Relaxed surfaces of Ir3In3Ge4 (Im-3m)

Miller indices refer to the conventional cell with roughly a = 9.0 Å. A slab's termination, or an adsorbate's site, needn't be the most stable one. Unless it was free, the lattice is the bulk crystal's, which may come from another functional.

A (321) slab (40 Ge, 30 In and 30 Ir atoms), relaxed in r2SCAN:
100
Lattice="7.825 0 0 -2.6083 19.5189 0 0 0 27.6216" pbc="T T F"
In -1.807 15.321 7.306
In 1.481 13.333 7.759
Ge 6.125 11.617 7.992
Ge 0.467 18.153 7.96
Ir 3.618 11.72 8.059
In 6.579 6.704 8.514
Ge 3.343 16.034 8.64
Ir 0.872 15.891 8.668
Ir -0.931 9.353 8.753
Ge 4.485 9.557 8.781
Ir -0.851 13.513 9.415
Ir 3.522 0.402 9.487
In 4.014 3.076 9.498
In 1.335 8.18 9.516
Ge 4.465 13.453 9.502
Ge 5.919 0.252 9.554
Ir 6.119 4.666 10.206
In 3.933 6.199 10.218
Ge -0.022 11.191 10.188
Ge 2.66 11.19 10.241
In -1.321 16.135 10.248
Ge 1.684 17.635 10.325
Ir 4.2 17.638 10.274
Ge 0.767 4.569 10.399
In -1.489 19.274 10.487
Ge 6.984 2.379 10.948
Ir 3.535 8.875 10.943
In 1.321 14.305 10.853
Ir 1.722 2.369 10.987
Ge 6.087 8.893 11.043
Ir 1.706 6.452 11.746
Ge -0.842 6.482 11.797
Ge -1.719 12.974 11.765
Ir 3.548 12.97 11.785
In 3.85 1.014 12.069
In 3.914 15.668 12.091
Ge 5.292 4.166 12.548
Ir -0.887 10.715 12.546
Ge 4.389 10.703 12.536
Ge 2.571 4.169 12.569
In 1.317 9.05 12.605
Ir -1.722 17.202 12.715
Ge 0.799 17.168 12.749
In 3.928 18.828 12.676
In 3.897 7.325 13.187
In 1.325 12.194 13.226
Ge 0.851 1.944 13.319
Ir 6.138 1.925 13.337
Ge -0.842 14.945 13.505
Ir 1.701 14.913 13.508
Ge 0.842 5.968 14.117
Ir 6.123 6 14.114
Ge -0.851 18.969 14.303
Ir 1.687 18.988 14.285
In 6.499 8.719 14.396
In 3.928 13.588 14.434
In 3.897 2.085 14.946
Ir 1.722 3.712 14.906
Ge 7.026 3.745 14.872
In -1.317 11.863 15.017
Ir 0.887 10.198 15.075
Ge 3.436 10.21 15.086
Ge 2.533 16.747 15.073
Ge 5.254 16.744 15.052
In 3.911 5.245 15.53
In 6.584 0.38 15.552
Ir 4.277 7.943 15.836
Ge 0.842 14.431 15.825
Ge 1.719 7.939 15.857
Ir -1.706 14.461 15.875
Ge 1.738 12.02 16.578
Ir -1.722 18.544 16.634
Ir 4.29 12.038 16.679
Ge 0.841 18.534 16.674
In 6.504 6.608 16.768
In 1.489 1.639 17.135
Ge -0.767 16.344 17.222
Ir 3.625 3.275 17.348
Ge 6.141 3.278 17.297
In 1.321 4.778 17.374
Ge 0.022 9.722 17.433
Ge 5.165 9.723 17.38
In 3.892 14.714 17.404
Ir 1.706 16.247 17.415
Ir 6.911 0.992 18.134
Ge 4.515 1.142 18.067
Ge 3.36 7.46 18.12
In -1.335 12.733 18.106
In 3.811 17.837 18.124
Ir 0.851 7.4 18.206
Ge 3.339 11.356 18.841
Ir 0.931 11.56 18.869
Ge 4.482 4.879 18.981
Ir 6.953 5.022 18.954
In 1.246 14.209 19.108
Ir 4.207 9.193 19.563
Ge 1.7 9.296 19.63
Ge 7.358 2.76 19.662
In 6.344 7.58 19.862
In 1.807 5.592 20.315
